Relaxed point defects in Ge3SiO8 (P3221)

Each is one defect in a periodic cell, named by the atoms that it adds and removes. Nearby atoms may have rearranged, and its site needn't be the most stable one. Unless it was free, the lattice is the bulk crystal's, which may come from another functional.

O in place of one Ge atom (Ge17O49Si6, charge +1, atomic moments summing to 0.9 μB), loosely relaxed in r2SCAN:
72
Lattice="9.9436 0 0 4.9718 8.6114 0 0 0 11.2007" pbc="T T T"
Si 11.001 1.974 0.038
O 4.45 1.649 0.386
O 9.492 1.684 0.548
O 6.109 6.4 0.46
O 11.795 5.995 0.565
O 4.702 6.785 1.102
O 1.92 2.509 1.311
O 6.934 2.563 1.384
O 9.271 7.041 1.643
Ge 3.596 2.33 1.766
Ge 8.588 2.307 1.928
Ge 10.957 6.702 1.985
Si 6.12 6.734 2.077
O 4.24 3.901 2.249
O 9.207 3.866 2.436
O 11.896 8.135 2.418
O 6.631 8.155 2.528
O 6.249 5.582 3.148
O 3.799 1.313 3.195
O 8.738 1.171 3.26
O 11.257 5.576 3.323
Ge 5.243 4.203 3.662
Si 12.774 8.542 3.721
Ge 2.777 0.046 3.829
Ge 10.203 4.268 3.833
O 6.346 2.939 4.151
O 13.741 7.304 4.169
O 8.781 7.328 4.314
O 11.199 2.933 4.382
O 6.871 0.316 5.001
O 4.265 4.645 5.05
O 1.74 0.492 5.165
O 9.161 4.674 5.203
Ge 6.194 1.845 5.536
Ge 3.676 6.22 5.562
Si 1.143 1.923 5.65
Ge 8.609 6.257 5.713
O 4.52 1.552 6
O 9.558 1.724 6.149
O 11.97 5.982 6.125
O 6.945 6.111 6.229
O 1.988 2.478 6.926
O 6.982 2.562 6.936
O 4.564 6.889 6.923
O 9.492 6.955 7.07
Ge 3.664 2.246 7.379
Ge 8.638 2.37 7.496
Si 6.075 6.69 7.474
Ge 11.175 6.723 7.506
O 4.267 3.828 7.832
O 9.18 3.966 8.014
O 6.636 8.117 8.015
O 11.845 8.26 8.007
O 3.821 1.181 8.786
O 6.139 5.689 8.751
O 8.733 1.268 8.868
O 11.312 5.666 8.936
Ge 5.207 4.297 9.239
Si 7.757 0.055 9.313
Ge 10.123 4.466 9.405
Ge 7.647 8.593 9.361
O 6.323 3.083 9.826
O 8.828 7.221 9.765
O 13.63 7.4 9.818
O 11.003 3.122 10.085
O 4.047 4.634 10.546
O 6.801 0.426 10.57
O 8.812 5.032 10.583
O 1.695 0.588 10.669
O 8.551 6.39 10.897
Ge 13.345 6.174 11.02
Ge 6.129 1.934 11.15

O in place of one Ge atom (Ge17O49Si6, charge -1, atomic moments summing to 0.9 μB), loosely relaxed in r2SCAN:
72
Lattice="9.9436 0 0 4.9718 8.6114 0 0 0 11.2007" pbc="T T T"
Si 1.131 1.934 0.049
Ge 3.719 6.175 0.106
Ge 8.559 6.304 0.148
O 4.448 1.751 0.387
O 9.543 1.747 0.546
O 11.99 5.918 0.592
O 6.978 6.212 0.876
O 1.978 2.503 1.312
O 6.949 2.619 1.316
O 4.62 7.043 1.353
O 9.56 7.058 1.368
Ge 3.686 2.698 1.698
Ge 8.59 2.362 1.887
O 4.203 4.407 1.891
Ge 11.153 6.644 1.955
Si 6.025 6.692 2.106
O 9.151 3.936 2.438
O 11.848 8.167 2.449
O 6.35 8.286 2.661
O 8.686 1.236 3.232
O 4.277 2.351 3.315
O 6.011 5.643 3.303
O 11.246 5.551 3.341
Ge 5.029 4.102 3.552
Si 12.747 8.6 3.73
O 2.193 0.024 3.776
Ge 10.166 4.254 3.843
O 8.732 7.124 4.075
O 13.656 7.368 4.245
O 11.078 2.808 4.255
O 6.454 3.284 4.343
O 1.349 0.21 4.952
O 6.833 0.43 4.967
O 4.015 4.593 4.95
O 9.26 4.668 5.292
Si 1.041 1.792 5.5
Ge 6.177 1.977 5.477
Ge 3.613 6.181 5.545
Ge 8.572 6.279 5.616
O 4.545 1.541 5.985
O 9.504 1.62 6.131
O 11.911 5.994 6.153
O 6.941 6.087 6.208
O 1.975 2.29 6.723
O 4.543 6.799 6.913
O 6.947 2.471 6.998
O 9.426 7.004 7.004
Ge 3.631 2.232 7.298
Si 6.069 6.661 7.438
Ge 8.596 2.233 7.522
Ge 11.067 6.672 7.536
O 4.188 3.828 7.794
O 6.582 8.106 7.979
O 9.172 3.802 8.065
O 11.814 8.143 8.12
O 6.175 5.641 8.707
O 3.717 1.246 8.759
O 8.739 1.121 8.879
O 11.156 5.588 8.929
Ge 5.203 4.263 9.172
Ge 7.605 8.596 9.327
Si 12.743 8.528 9.4
Ge 10.123 4.279 9.462
O 6.314 3.01 9.719
O 8.614 7.268 9.876
O 13.652 7.311 9.935
O 11.159 2.969 9.995
O 4.178 4.657 10.539
O 6.816 0.399 10.634
O 1.679 0.505 10.708
O 9.079 4.7 10.83
Ge 6.126 1.935 11.11

Si in place of one O atom (Ge18O47Si7, charge +2), loosely relaxed in r2SCAN:
72
Lattice="9.9436 0 0 4.9718 8.6114 0 0 0 11.2007" pbc="T T T"
Si 10.996 1.992 0.01
Ge 8.38 6.244 0.031
Ge 13.503 6.347 0.011
O 4.467 1.607 0.371
O 9.463 1.888 0.51
O 11.82 6.084 0.459
O 6.746 6.019 0.612
O 1.947 2.505 1.254
O 6.902 2.661 1.378
O 4.44 6.963 1.399
O 9.302 6.701 1.463
Ge 3.594 2.213 1.782
Ge 8.523 2.285 1.944
Ge 10.987 6.532 1.945
Si 5.962 6.676 1.891
O 4.144 3.801 2.296
O 6.687 8.051 2.363
O 11.523 8.073 2.577
O 9.108 3.758 2.733
O 8.604 0.996 3.136
O 3.87 1.094 3.123
O 11.364 5.346 3.214
O 5.978 5.72 3.208
Ge 5.106 4.281 3.672
Ge 7.818 8.386 3.663
Si 12.563 8.501 3.743
Ge 10.484 3.936 3.812
O 1.425 2.417 3.993
O 6.323 3.132 4.207
O 8.812 7.058 4.276
O 13.387 7.211 4.301
O 6.825 0.441 5.072
O 3.995 4.549 5.068
O 1.971 0.199 5.16
Si 1.328 1.641 5.428
Ge 6.24 2.015 5.556
Ge 13.422 6.111 5.639
O 9.707 1.575 5.927
Ge 8.606 6.423 5.922
O 4.626 1.709 6.131
Si 10.275 4.743 6.102
O 6.912 6.149 6.308
O 11.607 5.856 6.37
O 2.032 2.558 6.591
O 7.268 2.742 6.821
O 4.412 6.806 6.939
O 9.367 7.554 7.154
Ge 8.859 2.23 7.308
Ge 3.612 2.394 7.381
Si 5.957 6.724 7.499
O 9.767 3.89 7.595
Ge 10.932 7.088 7.752
O 4.079 4 7.902
O 6.451 8.195 7.981
O 11.995 8.416 8.029
O 3.592 1.356 8.788
O 8.909 1.36 8.819
O 6.083 5.743 8.784
O 11.122 5.869 9.006
Ge 2.54 0.054 9.316
Ge 5.107 4.384 9.302
Si 7.923 0.16 9.376
Ge 10.227 4.425 9.425
O 6.194 3.074 9.722
O 11.144 3.057 9.944
O 8.58 7.385 9.9
O 13.715 7.47 9.854
O 8.879 4.692 10.492
O 6.952 0.572 10.589
O 1.531 0.553 10.657
O 4.087 4.758 10.677
Ge 6.115 2.018 11.135

Si in place of one O atom (Ge18O47Si7, charge +4), loosely relaxed in r2SCAN:
72
Lattice="9.9436 0 0 4.9718 8.6114 0 0 0 11.2007" pbc="T T T"
Ge 6.09 1.852 -0.001
Si 11.019 1.97 0.004
Ge 13.543 6.239 0.009
Ge 8.478 6.331 0.073
O 4.395 1.734 0.365
O 11.826 6.061 0.362
O 9.499 1.74 0.466
O 6.81 6.152 0.55
O 6.941 2.67 1.282
O 1.894 2.657 1.382
O 4.453 6.874 1.391
O 9.382 6.918 1.466
Ge 11.08 6.722 1.843
Ge 3.649 2.209 1.899
Ge 8.566 2.283 1.858
Si 6.006 6.707 1.861
O 4.13 3.818 2.37
O 9.343 3.761 2.446
O 6.592 8.124 2.396
O 11.73 8.196 2.515
Ge 11.063 3.794 2.753
O 11.493 5.451 3.013
O 6.157 5.665 3.1
O 3.826 1.027 3.164
O 8.723 1.153 3.17
Ge 5.17 4.37 3.694
Si 12.773 8.549 3.723
Ge 7.617 8.443 3.787
O 1.84 2.918 4.056
O 6.362 3.126 4.174
O 13.713 7.34 4.227
O 8.639 7.098 4.319
O 1.625 0.546 5.063
O 6.989 0.454 5.06
O 4.207 4.695 5.121
Ge 6.167 1.926 5.422
Si 1.321 2.109 5.367
O 9.705 2.62 5.619
Ge 13.544 6.275 5.619
Ge 8.431 6.11 5.767
O 11.827 6.116 6.004
O 4.653 1.564 6.156
O 6.733 6.26 6.203
Si 8.785 3.727 6.282
O 2.024 2.604 6.739
O 7.312 2.869 6.719
O 4.397 6.907 7.069
O 9.324 6.888 7.098
Ge 3.62 2.334 7.374
Ge 11.037 6.747 7.432
Si 5.958 6.815 7.517
O 4.319 3.896 7.788
O 9.025 3.828 8.053
O 6.511 8.221 8.101
O 11.678 8.229 8.114
Ge 7.698 2.655 8.512
O 11.323 5.517 8.7
O 6.218 5.702 8.727
O 3.725 1.355 8.816
O 8.527 1.224 8.955
Ge 5.116 4.458 9.218
Ge 2.677 0.052 9.365
Si 12.631 8.488 9.396
Ge 10.247 4.429 9.47
O 6.335 3.014 9.638
O 13.655 7.33 9.823
O 8.722 7.374 9.881
O 11.141 3.022 9.971
O 6.741 0.336 10.676
O 4.212 4.648 10.686
O 9.018 4.728 10.675
O 1.812 0.611 10.809

Si in place of one O atom (Ge18O47Si7, charge +6), loosely relaxed in r2SCAN:
72
Lattice="9.9436 0 0 4.9718 8.6114 0 0 0 11.2007" pbc="T T T"
Si 10.965 1.986 0.038
Ge 8.181 6.301 0.085
O 4.374 1.822 0.18
O 11.669 6.047 0.304
O 9.454 1.713 0.473
O 6.578 5.971 0.644
O 6.825 2.333 1.381
O 4.261 7.006 1.378
O 1.869 2.527 1.452
O 9.166 6.973 1.566
Ge 3.74 2.299 1.73
Ge 8.456 1.998 1.909
Ge 10.913 6.5 1.928
Si 5.78 6.703 1.899
O 6.634 8.062 2.252
O 4.016 3.89 2.367
O 11.486 7.988 2.558
O 9.223 3.399 2.689
Ge 10.947 3.464 2.828
O 3.963 1.035 2.93
Ge 8.277 8.037 2.856
O 11.315 5.167 2.962
O 8.659 0.744 3.129
O 5.845 5.811 3.242
Ge 5.096 4.309 3.709
Si 12.539 8.351 3.772
O 6.26 3.036 4.012
O 1.862 2.664 4.126
O 13.189 6.979 4.348
O 8.73 7.113 4.274
O 6.812 0.403 5.038
O 4.127 4.466 5.207
Ge 6.211 1.99 5.412
O 2.052 0.356 5.476
Si 1.562 1.845 5.459
Ge 3.484 5.988 5.741
Ge 7.932 7.428 5.802
O 10.038 2.581 5.97
O 4.591 1.684 6.051
O 6.68 6.319 6.295
O 11.51 5.427 6.395
O 7.119 2.829 6.704
O 2.222 2.798 6.774
Si 10.904 3.924 6.866
O 4.234 6.797 7.094
O 9.168 7.311 7.083
Ge 8.661 2.52 7.389
Ge 3.934 2.407 7.486
Si 5.807 6.794 7.603
Ge 10.756 6.858 7.582
O 11.805 8.214 7.802
O 9.655 3.947 7.905
O 4.258 4.026 7.982
O 6.402 8.268 8.039
O 8.754 1.238 8.547
O 3.736 1.253 8.755
O 11.215 5.719 8.86
O 6.078 5.878 8.912
Si 7.734 0.07 9.106
Ge 2.578 0.061 9.319
Ge 5.203 4.458 9.42
O 13.629 7.495 9.728
O 6.367 3.208 9.799
O 8.552 7.346 9.941
O 11.243 3.232 10.214
O 6.743 0.485 10.318
Ge 10.715 4.889 10.299
O 1.721 0.649 10.73
O 4.008 4.793 10.683
Ge 6.111 1.956 11.015
O 9.154 4.852 11.081
Ge 13.493 6.428 11.092

Si in place of one O atom (Ge18O47Si7, charge -2), loosely relaxed in r2SCAN:
72
Lattice="9.9436 0 0 4.9718 8.6114 0 0 0 11.2007" pbc="T T T"
Si 1.184 1.902 0.026
Ge 8.601 6.289 0.196
O 4.562 1.654 0.403
O 9.597 1.76 0.536
O 11.89 6.082 0.482
O 6.912 6.083 0.622
O 7.033 2.67 1.244
O 2.033 2.449 1.295
O 4.538 6.946 1.278
O 9.459 7.028 1.55
Ge 3.689 2.257 1.81
Si 6.037 6.718 1.839
Ge 8.666 2.443 1.873
Ge 11.12 6.583 1.988
O 4.193 3.853 2.334
O 6.684 8.121 2.338
O 11.838 8.118 2.447
O 9.196 3.935 2.6
O 3.91 1.115 3.132
O 6.088 5.728 3.12
O 8.675 1.247 3.159
O 11.435 5.366 3.204
Si 7.775 0.024 3.686
Ge 5.157 4.374 3.712
Ge 7.792 8.449 3.679
Ge 10.314 4.197 4.012
O 11.226 2.628 4.171
O 6.292 3.12 4.184
O 13.763 7.483 4.21
O 8.702 7.068 4.25
O 6.78 0.449 4.892
O 1.883 0.298 5.091
O 4.165 4.814 5.094
Si 1.134 1.673 5.493
Ge 6.133 1.949 5.508
Ge 13.523 6.415 5.593
O 4.438 1.726 5.92
Ge 8.407 6.309 5.868
O 11.836 6.302 5.949
O 9.589 1.339 6.029
O 6.652 6.334 6.163
Si 9.695 4.467 6.284
O 1.902 2.372 6.782
O 6.939 2.517 6.936
O 4.36 6.971 7.067
O 9.233 7.385 7.084
Ge 3.56 2.282 7.338
Ge 8.719 2.452 7.258
Ge 10.818 6.518 7.444
Si 5.902 6.803 7.511
O 4.071 3.886 7.865
O 11.67 8.022 8.028
O 6.527 8.182 8.081
O 8.663 1.172 8.557
O 8.839 3.824 8.569
O 6.067 5.709 8.705
O 3.745 1.269 8.771
O 11.165 5.619 9.004
Si 12.693 8.603 9.118
Ge 5.11 4.335 9.219
Ge 7.691 8.569 9.331
Ge 10.166 4.298 9.592
O 6.222 3.082 9.705
O 13.684 7.445 9.758
O 8.705 7.256 9.922
O 11.234 2.945 9.988
O 6.886 0.473 10.466
O 4.149 4.756 10.632
O 1.759 0.473 10.724
Ge 6.209 1.962 11.055
O 9.337 4.728 11.11
Ge 13.522 6.356 11.112

Si in place of one O atom (Ge18O47Si7, charge -4), loosely relaxed in r2SCAN:
72
Lattice="9.9436 0 0 4.9718 8.6114 0 0 0 11.2007" pbc="T T T"
Ge 8.401 6.256 0.077
Ge 4.012 6.221 0.179
O 4.414 1.638 0.405
O 9.52 1.664 0.486
O 12.152 6.075 0.526
Si 6.303 5.366 0.917
O 1.901 2.532 1.194
O 6.938 2.316 1.312
O 9.491 6.93 1.365
O 14.216 7.496 1.685
Ge 3.58 2.483 1.75
Ge 11.165 6.663 1.82
Ge 8.586 2.203 1.878
O 4.042 4.081 2.203
Si 5.745 7.146 2.284
O 9.13 3.804 2.385
O 6.632 8.539 2.419
O 11.618 8.208 2.546
O 3.803 1.46 3.204
O 11.26 5.53 3.219
O 8.64 1.181 3.304
Ge 5.565 4.556 3.354
Ge 10.166 4.278 3.726
Ge 2.753 0.171 3.772
O 5.843 6.469 3.787
Si 12.602 8.59 3.769
O 6.469 3.122 4.159
O 11.059 2.881 4.313
O 8.745 7.427 4.267
O 13.472 7.39 4.343
O 4.347 4.568 4.832
O 6.727 0.441 5.036
O 9.19 4.752 5.12
O 1.768 0.549 5.202
Ge 6.089 2.029 5.464
Ge 3.786 6.079 5.46
Si 11.009 1.942 5.638
Ge 8.655 6.342 5.651
O 4.423 1.595 5.94
O 12.084 5.785 6.106
O 9.504 1.702 6.179
O 7.102 6.03 6.37
O 1.904 2.608 6.863
O 4.648 6.786 6.851
O 9.652 7.015 6.94
O 6.887 2.528 6.989
Ge 3.592 2.339 7.301
Ge 8.535 2.321 7.532
Si 6.112 6.626 7.506
Ge 11.282 6.57 7.453
O 4.348 3.868 7.668
O 9.147 3.897 8.035
O 12.03 8.048 8.019
O 6.631 8.085 8.006
O 3.721 1.304 8.726
O 11.338 5.47 8.815
O 6.126 5.618 8.776
O 8.686 1.218 8.895
Ge 5.075 4.266 9.255
Ge 7.717 8.568 9.324
Ge 10.216 4.27 9.41
Si 12.822 8.503 9.377
O 6.207 2.95 9.692
O 11.094 2.8 9.828
O 8.816 7.295 9.784
O 13.825 7.411 9.951
O 3.749 4.571 10.31
O 6.732 0.317 10.495
O 1.723 0.444 10.68
O 9.343 4.744 10.827
Ge 6.073 1.842 11.059
Si 1.098 1.864 11.158

Si in place of one O atom (Ge18O47Si7, charge +3, atomic moments summing to 0.8 μB), loosely relaxed in r2SCAN:
72
Lattice="9.9436 0 0 4.9718 8.6114 0 0 0 11.2007" pbc="T T T"
Ge 8.451 6.276 0.022
O 9.456 1.831 0.405
O 11.765 6.208 0.381
O 4.25 1.615 0.452
O 6.777 6.081 0.493
O 6.849 2.611 1.285
O 1.837 2.61 1.404
O 4.449 6.949 1.353
O 9.296 6.761 1.492
Ge 8.481 2.23 1.817
Si 5.986 6.669 1.807
Ge 10.998 6.687 1.901
Ge 3.57 2.139 1.993
O 4.146 3.736 2.379
O 6.651 8.048 2.352
O 9.26 3.682 2.487
O 11.582 8.143 2.655
Ge 10.984 3.711 2.758
O 8.714 1.018 3.042
O 11.437 5.364 3.005
O 6.109 5.628 3.046
O 3.828 0.94 3.224
Ge 5.203 4.293 3.682
Si 12.747 8.508 3.744
Ge 7.647 8.307 3.78
O 1.882 2.803 3.978
O 6.414 3.08 4.149
O 13.674 7.266 4.194
O 8.673 6.976 4.311
O 1.634 0.422 5.032
O 7.113 0.5 5.115
O 4.251 4.639 5.118
Si 1.379 1.996 5.31
Ge 6.372 2.01 5.538
O 9.778 2.536 5.514
Ge 3.633 6.217 5.605
Ge 8.557 6.009 5.796
O 11.873 6.074 6.054
O 4.845 1.645 6.263
Si 8.973 3.658 6.307
O 6.854 6.153 6.261
O 2.109 2.501 6.652
O 7.477 2.966 6.71
O 4.473 6.885 7.003
O 9.408 6.929 7.08
Ge 3.682 2.349 7.378
Ge 11.119 6.838 7.447
Si 6.009 6.748 7.509
O 4.104 3.989 7.848
O 9.43 3.833 7.924
O 11.761 8.361 8.017
O 6.55 8.168 8.07
Ge 7.74 3.102 8.748
O 3.692 1.373 8.831
O 6.146 5.664 8.761
O 11.433 5.732 8.828
O 8.407 1.502 9.006
Ge 4.973 4.473 9.279
Ge 2.65 0.063 9.36
Si 7.629 0.107 9.362
Ge 10.393 4.484 9.388
O 5.998 3.013 9.757
O 13.639 7.568 9.83
O 8.71 7.416 9.919
O 11.251 3.108 10.023
O 9.012 4.725 10.481
O 6.621 0.388 10.625
O 4.022 4.808 10.684
O 1.7 0.608 10.754
Ge 5.909 1.866 11.195
Si 10.993 2.001 11.181
Ge 13.459 6.433 11.167

Si in place of one O atom (Ge18O47Si7, charge +1, atomic moments summing to 0.6 μB), loosely relaxed in r2SCAN:
72
Lattice="9.9436 0 0 4.9718 8.6114 0 0 0 11.2007" pbc="T T T"
Si 11.013 2.011 -0.001
Ge 8.426 6.228 0.046
Ge 13.539 6.278 0.025
O 4.466 1.621 0.402
O 9.484 1.889 0.507
O 11.858 6.016 0.46
O 6.777 6.039 0.6
O 1.956 2.542 1.242
O 6.907 2.716 1.325
O 4.471 6.926 1.404
O 9.349 6.694 1.468
Ge 3.592 2.263 1.797
Ge 8.528 2.358 1.906
Ge 11.03 6.489 1.946
Si 6.002 6.677 1.887
O 4.14 3.852 2.305
O 6.709 8.063 2.347
O 11.582 8.05 2.523
O 9.099 3.84 2.657
O 8.569 1.09 3.116
O 3.829 1.156 3.153
O 11.4 5.316 3.215
O 6.054 5.708 3.191
Ge 5.114 4.32 3.683
Ge 7.795 8.424 3.683
Si 12.594 8.531 3.692
Ge 10.37 4.017 3.882
O 11.232 2.461 4.064
O 6.283 3.101 4.179
O 13.541 7.322 4.229
O 8.825 7.123 4.279
O 6.789 0.406 5.009
O 1.873 0.201 5.135
O 4.049 4.661 5.076
Si 1.222 1.631 5.469
Ge 6.173 1.964 5.512
Ge 13.474 6.253 5.604
Ge 8.68 6.422 5.915
O 9.618 1.507 6.005
O 4.537 1.702 6.052
Si 10.344 4.732 6.165
O 11.722 6.153 6.234
O 6.974 6.169 6.296
O 1.964 2.434 6.689
O 7.142 2.629 6.841
O 4.486 6.872 6.933
O 9.391 7.6 7.131
Ge 8.736 2.159 7.375
Ge 3.584 2.344 7.377
Si 6.016 6.723 7.487
O 9.494 3.801 7.713
Ge 10.966 7.069 7.679
O 4.069 3.955 7.888
O 6.502 8.177 8.024
O 11.97 8.408 8.099
O 6.109 5.691 8.739
O 3.648 1.341 8.814
O 8.861 1.312 8.9
O 11.074 5.804 8.918
Ge 2.587 0.046 9.348
Ge 5.129 4.337 9.257
Si 7.894 0.104 9.439
Ge 10.152 4.366 9.363
O 6.202 3.009 9.68
O 11.147 3.059 9.931
O 8.623 7.378 9.926
O 13.71 7.417 9.882
O 8.884 4.668 10.528
O 6.938 0.515 10.672
O 1.567 0.562 10.679
O 4.169 4.711 10.679
Ge 6.11 1.999 11.127

Si in place of one O atom (Ge18O47Si7, charge +5, atomic moments summing to 0.8 μB), loosely relaxed in r2SCAN:
72
Lattice="9.9436 0 0 4.9718 8.6114 0 0 0 11.2007" pbc="T T T"
Ge 6.091 1.847 0.007
Si 11.008 1.968 0.005
Ge 8.499 6.327 0.072
O 4.39 1.734 0.35
O 11.816 6.054 0.365
O 9.49 1.74 0.467
O 6.82 6.15 0.563
O 6.932 2.674 1.29
O 1.887 2.659 1.379
O 4.445 6.869 1.383
O 9.38 6.928 1.469
Ge 11.082 6.724 1.848
Ge 3.644 2.217 1.876
Ge 8.56 2.286 1.859
Si 5.989 6.706 1.857
O 4.129 3.822 2.364
O 6.574 8.123 2.4
O 9.336 3.764 2.453
O 11.728 8.2 2.515
Ge 11.057 3.796 2.747
O 11.488 5.453 3.02
O 3.825 1.032 3.143
O 6.152 5.664 3.098
O 8.731 1.152 3.17
Ge 5.166 4.347 3.692
Si 12.775 8.553 3.717
Ge 7.622 8.466 3.779
O 1.845 2.918 4.049
O 6.372 3.124 4.179
O 13.716 7.336 4.214
O 8.628 7.104 4.309
O 6.998 0.448 5.063
O 1.61 0.544 5.054
O 4.221 4.699 5.123
Ge 6.171 1.917 5.423
Si 1.321 2.12 5.361
O 9.706 2.636 5.611
Ge 13.537 6.274 5.606
Ge 8.444 6.131 5.766
O 11.828 6.105 6.013
O 4.647 1.56 6.142
O 6.739 6.265 6.216
Si 8.777 3.71 6.308
O 2.026 2.591 6.737
O 7.308 2.866 6.727
O 4.406 6.922 7.048
O 9.339 6.887 7.098
Ge 3.628 2.333 7.368
Ge 11.058 6.748 7.449
Si 5.951 6.824 7.54
O 4.321 3.9 7.777
O 9.02 3.83 8.056
O 6.527 8.226 8.1
O 11.687 8.237 8.113
Ge 7.698 2.648 8.527
O 11.327 5.516 8.71
O 6.208 5.701 8.728
O 3.735 1.362 8.816
O 8.537 1.224 8.962
Ge 5.11 4.442 9.219
Ge 2.684 0.071 9.377
Si 12.636 8.492 9.402
Ge 10.254 4.422 9.477
O 6.333 3.014 9.641
O 13.657 7.325 9.817
O 8.713 7.37 9.876
O 11.141 3.011 9.966
O 6.744 0.333 10.681
O 4.218 4.644 10.691
O 9.017 4.722 10.675
O 1.806 0.605 10.819
Ge 13.528 6.231 11.198

Si in place of one O atom (Ge18O47Si7, charge -1, atomic moments summing to 0.4 μB), loosely relaxed in r2SCAN:
72
Lattice="9.9436 0 0 4.9718 8.6114 0 0 0 11.2007" pbc="T T T"
Ge 8.558 6.301 0.181
O 4.52 1.637 0.39
O 11.877 6.123 0.424
O 9.554 1.74 0.49
O 6.884 6.073 0.646
O 1.994 2.476 1.272
O 6.979 2.668 1.301
O 4.522 6.951 1.33
O 9.433 6.984 1.552
Ge 3.648 2.26 1.795
Ge 8.624 2.361 1.849
Ge 11.11 6.575 1.947
Si 6.028 6.71 1.879
O 4.196 3.846 2.312
O 6.701 8.104 2.368
O 9.245 3.873 2.45
O 11.782 8.11 2.458
O 3.892 1.143 3.135
O 8.652 1.196 3.166
O 11.454 5.339 3.152
O 6.061 5.727 3.169
Ge 5.128 4.354 3.715
Ge 7.812 8.459 3.696
Si 12.692 8.603 3.703
Ge 10.362 4.086 3.835
O 11.249 2.529 4.122
O 6.287 3.139 4.231
O 8.79 7.122 4.28
O 13.64 7.409 4.257
O 6.743 0.434 4.918
O 1.91 0.256 5.131
O 4.074 4.744 5.078
Si 1.159 1.639 5.499
Ge 6.13 1.95 5.534
Ge 13.453 6.326 5.629
Si 9.425 4.286 5.907
Ge 8.51 6.344 5.873
O 4.445 1.708 5.962
O 9.617 1.301 6.061
O 11.774 6.174 6.134
O 6.769 6.282 6.211
O 1.9 2.417 6.756
O 6.967 2.464 6.967
O 4.396 6.912 7.026
O 9.335 7.351 7.142
Ge 3.547 2.316 7.346
Ge 8.742 2.415 7.264
Si 5.937 6.775 7.504
Ge 10.97 6.829 7.586
O 4.077 3.909 7.875
O 6.537 8.175 8.055
O 11.804 8.272 8.087
O 8.878 3.897 8.399
O 8.816 1.262 8.666
O 6.08 5.714 8.728
O 3.727 1.28 8.762
O 11.143 5.623 8.872
Ge 5.118 4.345 9.234
Si 7.865 0.115 9.255
Ge 7.654 8.6 9.335
Ge 10.131 4.325 9.518
O 6.219 3.079 9.723
O 13.734 7.469 9.794
O 8.688 7.304 9.932
O 11.203 2.997 9.966
O 6.973 0.529 10.565
O 4.15 4.762 10.645
O 1.711 0.506 10.705
O 9.296 4.758 11.015
Ge 6.171 1.985 11.092
Ge 13.547 6.36 11.142
Si 1.142 1.938 11.198

Si in place of one O atom (Ge18O47Si7, charge -3, atomic moments summing to 0.7 μB), loosely relaxed in r2SCAN:
72
Lattice="9.9436 0 0 4.9718 8.6114 0 0 0 11.2007" pbc="T T T"
Ge 8.411 6.144 0.117
Ge 4.023 6.225 0.173
O 4.431 1.643 0.405
O 9.541 1.663 0.492
O 12.174 6.063 0.538
Si 6.295 5.405 0.93
O 1.921 2.547 1.199
O 6.957 2.385 1.282
O 9.491 6.886 1.361
O 14.216 7.463 1.654
Ge 3.594 2.469 1.751
Ge 11.17 6.657 1.819
Ge 8.599 2.229 1.865
O 4.057 4.072 2.218
Si 5.753 7.155 2.277
O 9.133 3.824 2.397
O 11.6 8.218 2.527
O 6.606 8.545 2.475
O 3.817 1.453 3.199
O 11.273 5.534 3.218
O 8.641 1.179 3.266
Ge 5.502 4.575 3.342
Ge 10.181 4.282 3.736
Si 12.589 8.608 3.747
Ge 2.763 0.184 3.799
O 5.817 6.409 3.762
O 6.438 3.173 4.087
O 11.077 2.889 4.327
O 8.734 7.422 4.272
O 13.453 7.403 4.328
O 4.327 4.578 4.821
O 6.716 0.508 4.995
O 9.194 4.756 5.12
O 1.77 0.552 5.218
Ge 6.079 2.088 5.426
Ge 3.772 6.096 5.456
Si 11.01 1.946 5.649
Ge 8.66 6.341 5.662
O 4.428 1.638 5.926
O 12.08 5.783 6.107
O 9.5 1.702 6.167
O 7.099 6.028 6.364
O 4.648 6.788 6.837
O 1.904 2.592 6.885
O 6.893 2.586 6.934
O 9.655 7.012 6.953
Ge 3.587 2.308 7.321
Ge 8.525 2.323 7.51
Si 6.111 6.627 7.499
Ge 11.287 6.562 7.461
O 4.316 3.848 7.698
O 9.153 3.887 8.026
O 12.039 8.035 8.028
O 6.624 8.082 8.013
O 3.74 1.238 8.724
O 11.333 5.475 8.834
O 6.117 5.623 8.775
O 8.668 1.225 8.879
Ge 5.071 4.274 9.251
Ge 7.698 8.536 9.345
Ge 10.231 4.24 9.392
Si 12.832 8.503 9.377
O 6.215 2.984 9.717
O 11.129 2.788 9.827
O 8.717 7.214 9.853
O 13.847 7.423 9.973
O 3.769 4.607 10.338
O 6.742 0.315 10.497
O 1.737 0.439 10.712
O 9.347 4.67 10.822
Ge 6.089 1.841 11.055
Si 1.117 1.868 11.165
